Relaxed crystal structures

CsW3O9 (P6/mmm), relaxed in r2SCAN+rVV10:
{"group": "P6/mmm", "cell": {"a": 7.389, "c": 3.81}, "sites": [["Cs", "1a", 0, 0, 0], ["W", "3g", 0.5, 0, 0.5], ["O", "3f", 0.5, 0, 0], ["O", "6m", 0.2114, 0.4228, 0.5]]}

RbMo3O9 (P6/mmm), relaxed in r2SCAN+rVV10:
{"group": "P6/mmm", "cell": {"a": 7.359, "c": 3.795}, "sites": [["Rb", "1a", 0, 0, 0], ["Mo", "3g", 0.5, 0, 0.5], ["O", "3f", 0.5, 0, 0], ["O", "6m", 0.2111, 0.4222, 0.5]]}

NaW3O9 (Cmmm), relaxed in r2SCAN+rVV10:
{"group": "Cmmm", "cell": {"a": 5.398, "b": 16.175, "c": 3.814}, "sites": [["Na", "2a", 0, 0, 0], ["W", "2c", 0.5, 0, 0.5], ["W", "4j", 0, 0.1689, 0.5], ["O", "2b", 0.5, 0, 0], ["O", "4i", 0, 0.1651, 0], ["O", "8q", 0.2455, 0.0816, 0.5], ["O", "4f", 0.25, 0.25, 0.5]]}

KMo3O9 (C2/m), relaxed in r2SCAN+rVV10:
{"group": "C2/m", "cell": {"a": 14.435, "b": 3.883, "c": 5.599, "beta": 104.48}, "sites": [["K", "2d", 0, 0.5, 0.5], ["Mo", "2a", 0, 0, 0], ["Mo", "4i", 0.1982, 0, 0.6548], ["O", "2b", 0, 0.5, 0], ["O", "4i", 0.0992, 0, 0.7961], ["O", "4i", 0.0927, 0, 0.2965], ["O", "4i", 0.2929, 0, 0.8979], ["O", "4i", 0.7021, 0, 0.5825]]}

KMo3O9 (Cm), relaxed in r2SCAN+rVV10:
{"group": "Cm", "cell": {"a": 14.469, "b": 3.879, "c": 5.612, "beta": 104.66}, "sites": [["K", "2a", 0, 0.5, 0.5], ["Mo", "2a", -0.0019, 0, 0.003], ["Mo", "2a", 0.1971, 0, 0.6442], ["Mo", "2a", 0.801, 0, 0.3348], ["O", "2a", 0.0021, 0.5, 0.0053], ["O", "2a", 0.1024, 0, 0.7913], ["O", "2a", 0.904, 0, 0.1991], ["O", "2a", 0.0976, 0, 0.2953], ["O", "2a", 0.9126, 0, 0.7025], ["O", "2a", 0.2955, 0, 0.8797], ["O", "2a", 0.71, 0, 0.0847], ["O", "2a", 0.7057, 0, 0.5696], ["O", "2a", 0.3017, 0, 0.4047]]}

KMo3Te9 (Cm), relaxed in r2SCAN+rVV10:
{"group": "Cm", "cell": {"a": 18.392, "b": 3.609, "c": 12.079, "beta": 99.26}, "sites": [["K", "2a", 0.9283, 0, 0.6025], ["Mo", "2a", 0.018, 0, 0.0053], ["Mo", "2a", 0.3496, 0, 0.0038], ["Mo", "2a", 0.6839, 0, 0.0028], ["Te", "2a", 0.1452, 0, 0.1538], ["Te", "2a", 0.4772, 0, 0.1545], ["Te", "2a", 0.8113, 0, 0.1538], ["Te", "2a", 0.1126, 0, 0.8542], ["Te", "2a", 0.4467, 0, 0.8585], ["Te", "2a", 0.7799, 0, 0.854], ["Te", "2a", 0.0576, 0, 0.4304], ["Te", "2a", 0.288, 0, 0.4399], ["Te", "2a", 0.1849, 0, 0.5755]]}

NaW3O9 (Pmmm), relaxed in r2SCAN+rVV10:
{"group": "Pmmm", "cell": {"a": 5.494, "b": 8.293, "c": 3.815}, "sites": [["Na", "1d", 0.5, 0, 0.5], ["W", "1a", 0, 0, 0], ["W", "2o", 0.5, 0.3223, 0], ["O", "1c", 0, 0, 0.5], ["O", "2p", 0.5, 0.3121, 0.5], ["O", "4y", 0.2514, 0.1597, 0], ["O", "2k", 0.2773, 0.5, 0]]}

NaW3Se9 (P1), relaxed in r2SCAN+rVV10:
{"group": "P1", "cell": {"a": 5.762, "b": 5.737, "c": 11.085, "alpha": 80.02, "beta": 95.7, "gamma": 120.5}, "sites": [["Na", "1a", 0, 0.5, 0.576], ["W", "1a", -0.009, 0.0319, 0.013], ["W", "1a", 0.3264, 0.7005, 0.0138], ["W", "1a", 0.658, 0.3673, 0.014], ["Se", "1a", 0.3272, -0.0168, 0.1653], ["Se", "1a", -0.0041, 0.3174, 0.1659], ["Se", "1a", 0.6631, 0.6514, 0.1666], ["Se", "1a", 0.3211, 0.0819, 0.8616], ["Se", "1a", -0.0136, 0.4147, 0.8619], ["Se", "1a", 0.6519, 0.7474, 0.8611], ["Se", "1a", -0.0138, -0.0087, 0.5802], ["Se", "1a", 0.4216, 0.1899, 0.4712], ["Se", "1a", 0.5687, 0.8782, 0.4644]]}

NaMo3Te9 (Cm), relaxed in r2SCAN+rVV10:
{"group": "Cm", "cell": {"a": 6.192, "b": 10.554, "c": 11.998, "beta": 100.08}, "sites": [["Na", "2a", 0, 0, 0], ["Mo", "2a", 0.4633, 0, 0.4262], ["Mo", "4b", 0.4628, 0.3332, 0.4276], ["Te", "2a", 0.0796, 0, 0.2765], ["Te", "2a", 0.1824, 0, 0.5799], ["Te", "2a", 0.5024, 0, 0.0076], ["Te", "4b", 0.0797, 0.3327, 0.2756], ["Te", "4b", 0.1825, 0.3346, 0.5789], ["Te", "4b", 0.454, 0.2253, 0.8742]]}

LiW3Se9 (P1), relaxed in r2SCAN+rVV10:
{"group": "P1", "cell": {"a": 5.741, "b": 5.684, "c": 10.968, "alpha": 80.58, "beta": 96.44, "gamma": 120.14}, "sites": [["Li", "1a", 0, 0.5, 0.576], ["W", "1a", 0.0504, 0.0538, -0.0134], ["W", "1a", 0.3869, 0.7229, -0.0126], ["W", "1a", 0.7182, 0.3905, -0.0123], ["Se", "1a", 0.3948, 0.0126, 0.1409], ["Se", "1a", 0.0635, 0.3466, 0.1414], ["Se", "1a", 0.7308, 0.6807, 0.1422], ["Se", "1a", 0.3743, 0.0991, 0.8338], ["Se", "1a", 0.0394, 0.4318, 0.8335], ["Se", "1a", 0.7047, 0.7648, 0.8324], ["Se", "1a", 0.0538, 0.0137, 0.5595], ["Se", "1a", 0.5454, 0.2393, 0.4517], ["Se", "1a", 0.6577, 0.9053, 0.4374]]}

KW3Se9 (P1), relaxed in r2SCAN+rVV10:
{"group": "P1", "cell": {"a": 5.789, "b": 5.719, "c": 11.158, "alpha": 99.49, "beta": 84.79, "gamma": 119.66}, "sites": [["K", "1a", 0, 0.564, 0.384], ["W", "1a", 0.0013, 0.4485, -0.0351], ["W", "1a", 0.3326, 0.1138, -0.0338], ["W", "1a", 0.6686, 0.7815, -0.034], ["Se", "1a", 0.3311, 0.4957, 0.1162], ["Se", "1a", -0.0033, 0.8286, 0.1166], ["Se", "1a", 0.6641, 0.1624, 0.1157], ["Se", "1a", 0.3394, 0.4029, 0.8155], ["Se", "1a", 0.0044, 0.7354, 0.8143], ["Se", "1a", 0.669, 0.0684, 0.8157], ["Se", "1a", 0.0044, 0.1227, 0.5501], ["Se", "1a", 0.3903, 0.2135, 0.4277], ["Se", "1a", 0.6104, 0.9386, 0.4337]]}

CsW3Se9 (P1), relaxed in r2SCAN+rVV10:
{"group": "P1", "cell": {"a": 5.796, "b": 5.711, "c": 12.175, "alpha": 96.3, "beta": 86.54, "gamma": 119.68}, "sites": [["Cs", "1a", 0, 0.555, 0.389], ["W", "1a", 0.0058, 0.4694, -0.0113], ["W", "1a", 0.3377, 0.1352, -0.0114], ["W", "1a", 0.6732, 0.8026, -0.0116], ["Se", "1a", 0.3381, 0.5013, 0.125], ["Se", "1a", 0.0028, 0.8354, 0.1252], ["Se", "1a", 0.6681, 0.166, 0.125], ["Se", "1a", 0.3417, 0.4398, 0.8515], ["Se", "1a", 0.0079, 0.7715, 0.8508], ["Se", "1a", 0.6733, 0.1062, 0.8519], ["Se", "1a", 0.0002, 0.1382, 0.6135], ["Se", "1a", 0.394, 0.2332, 0.5085], ["Se", "1a", 0.5883, 0.942, 0.5197]]}

KMo3Se9 (P1), relaxed in r2SCAN+rVV10:
{"group": "P1", "cell": {"a": 5.801, "b": 5.726, "c": 11.068, "alpha": 99.31, "beta": 84.85, "gamma": 119.58}, "sites": [["K", "1a", 0, 0.564, 0.384], ["Mo", "1a", 0.0027, 0.4528, -0.0355], ["Mo", "1a", 0.334, 0.1182, -0.0341], ["Mo", "1a", 0.6699, 0.7858, -0.0343], ["Se", "1a", 0.3323, 0.4988, 0.1163], ["Se", "1a", -0.0022, 0.8317, 0.1165], ["Se", "1a", 0.6654, 0.1656, 0.1156], ["Se", "1a", 0.3411, 0.4086, 0.8146], ["Se", "1a", 0.0061, 0.741, 0.8134], ["Se", "1a", 0.6707, 0.0743, 0.8149], ["Se", "1a", 0.0051, 0.1227, 0.5514], ["Se", "1a", 0.3914, 0.2122, 0.4281], ["Se", "1a", 0.6099, 0.9378, 0.4348]]}

KMo3O9 (C2/m), relaxed in r2SCAN+U:
{"group": "C2/m", "cell": {"a": 14.605, "b": 3.89, "c": 5.63, "beta": 104.8}, "sites": [["K", "2d", 0, 0.5, 0.5], ["Mo", "2a", 0, 0, 0], ["Mo", "4i", 0.1963, 0, 0.6533], ["O", "2b", 0, 0.5, 0], ["O", "4i", 0.0997, 0, 0.7941], ["O", "4i", 0.092, 0, 0.2981], ["O", "4i", 0.2907, 0, 0.8954], ["O", "4i", 0.7037, 0, 0.5797]]}

KW3O9 (P6/mmm), relaxed in r2SCAN+rVV10:
{"group": "P6/mmm", "cell": {"a": 7.368, "c": 3.802}, "sites": [["K", "1a", 0, 0, 0], ["W", "3g", 0.5, 0, 0.5], ["O", "3f", 0.5, 0, 0], ["O", "6m", 0.2102, 0.4204, 0.5]]}
